Relaxed surfaces of Pd2SiSe4 (I422)

Miller indices refer to the conventional cell with roughly a = 6.9 Å, c = 13.4 Å. A slab's termination, or an adsorbate's site, needn't be the most stable one. Unless it was free, the lattice is the bulk crystal's, which may come from another functional.

A (110) slab with CO added as an adsorbate (1 C, 1 O, 8 Pd, 16 Se and 4 Si atoms), relaxed in r2SCAN with the first 15 atoms held:
30
Lattice="8.2886 0 0 -2.5164 7.8974 0 0 0 24.062" pbc="T T F"
Se 0.232 2.552 6.572
Se 5.548 5.353 6.572
Pd 0.004 0.004 6.676
Pd -1.254 3.953 8.188
Pd 4.149 0.004 8.271
Si 1.534 2.047 8.379
Se 3.803 2.454 8.37
Se 1.978 5.452 8.369
Si 4.247 5.858 8.38
Se 6.546 0.223 8.477
Se -0.764 7.681 8.475
Se 0.184 3.009 9.98
Se 5.597 4.895 9.98
Pd 4.166 3.02 10.781
Pd 1.613 4.886 10.781
Se 2.833 1.075 11.57
Se 2.959 6.799 11.632
Se 7.614 1.421 13.062
Se -1.726 6.214 13.106
Si 1.51 2.057 13.16
Se 4.591 3.532 13.202
Pd 7.028 3.837 13.227
Se 1.16 4.323 13.162
Si 4.35 5.842 13.232
Pd 4.143 0.016 13.394
Se 3.337 6.928 15.012
Se 2.366 1.164 15.058
Pd 8.179 0.206 15.168
C -2.258 7.297 16.854
O -2.023 6.807 17.85

A (110) slab (8 Pd, 16 Se and 4 Si atoms), relaxed in r2SCAN with the first 15 atoms held:
28
Lattice="8.2886 0 0 -2.5164 7.8974 0 0 0 24.062" pbc="T T F"
Se 0.232 2.552 6.572
Se 5.548 5.353 6.572
Pd 0.004 0.004 6.676
Pd -1.254 3.953 8.188
Pd 4.149 0.004 8.271
Si 1.534 2.047 8.379
Se 3.803 2.454 8.37
Se 1.978 5.452 8.369
Si 4.247 5.858 8.38
Se 6.546 0.223 8.477
Se -0.764 7.681 8.475
Se 0.184 3.009 9.98
Se 5.597 4.895 9.98
Pd 4.166 3.02 10.781
Pd 1.613 4.886 10.781
Se 2.816 1.086 11.576
Se 2.97 6.815 11.583
Se 7.556 1.596 13.072
Se -1.774 6.297 13.088
Si 1.49 2.081 13.174
Se 4.594 3.535 13.196
Se 1.183 4.365 13.189
Si 4.292 5.821 13.187
Pd -1.255 3.946 13.289
Pd 4.149 0.004 13.371
Pd 0.003 0.009 14.88
Se 2.364 0.998 14.985
Se 3.415 6.914 14.991

A (110) slab (8 Pd, 16 Se and 4 Si atoms), relaxed in HSE06+D4 with the first 15 atoms held:
28
Lattice="8.2886 0 0 -2.5164 7.8974 0 0 0 24.062" pbc="T T F"
Se 0.232 2.552 6.572
Se 5.548 5.353 6.572
Pd 0.004 0.004 6.676
Pd -1.254 3.953 8.188
Pd 4.149 0.004 8.271
Si 1.534 2.047 8.379
Se 3.803 2.454 8.37
Se 1.978 5.452 8.369
Si 4.247 5.858 8.38
Se 6.546 0.223 8.477
Se -0.764 7.681 8.475
Se 0.184 3.009 9.98
Se 5.597 4.895 9.98
Pd 4.166 3.02 10.781
Pd 1.613 4.886 10.781
Se 2.816 1.085 11.507
Se 2.962 6.821 11.506
Se 7.551 1.605 12.961
Se -1.775 6.303 12.96
Si 1.471 2.094 13.068
Se 4.603 3.54 13.15
Se 1.175 4.366 13.15
Si 4.306 5.812 13.067
Pd -1.255 3.954 13.157
Pd 4.147 0.004 13.272
Pd 0.003 0.003 14.807
Se 2.347 0.993 14.864
Se 3.431 6.911 14.864

A (110) slab with CO added as an adsorbate (1 C, 1 O, 8 Pd, 16 Se and 4 Si atoms), relaxed in HSE06+D4 with the first 15 atoms held:
30
Lattice="8.2886 0 0 -2.5164 7.8974 0 0 0 24.062" pbc="T T F"
Se 0.232 2.552 6.572
Se 5.548 5.353 6.572
Pd 0.004 0.004 6.676
Pd -1.254 3.953 8.188
Pd 4.149 0.004 8.271
Si 1.534 2.047 8.379
Se 3.803 2.454 8.37
Se 1.978 5.452 8.369
Si 4.247 5.858 8.38
Se 6.546 0.223 8.477
Se -0.764 7.681 8.475
Se 0.184 3.009 9.98
Se 5.597 4.895 9.98
Pd 4.166 3.02 10.781
Pd 1.613 4.886 10.781
Se 2.853 1.06 11.499
Se 2.968 6.804 11.56
Se 7.629 1.41 12.948
Se -1.698 6.182 12.941
Si 1.515 2.054 13.054
Pd 7.036 3.822 13.142
Se 1.164 4.31 13.125
Si 4.382 5.837 13.118
Se 4.6 3.537 13.163
Pd 4.164 0.016 13.304
Se 2.376 1.139 14.935
Se 3.388 6.93 14.895
Pd 8.219 0.172 14.994
C -2.155 7.127 16.594
O -1.892 6.542 17.521
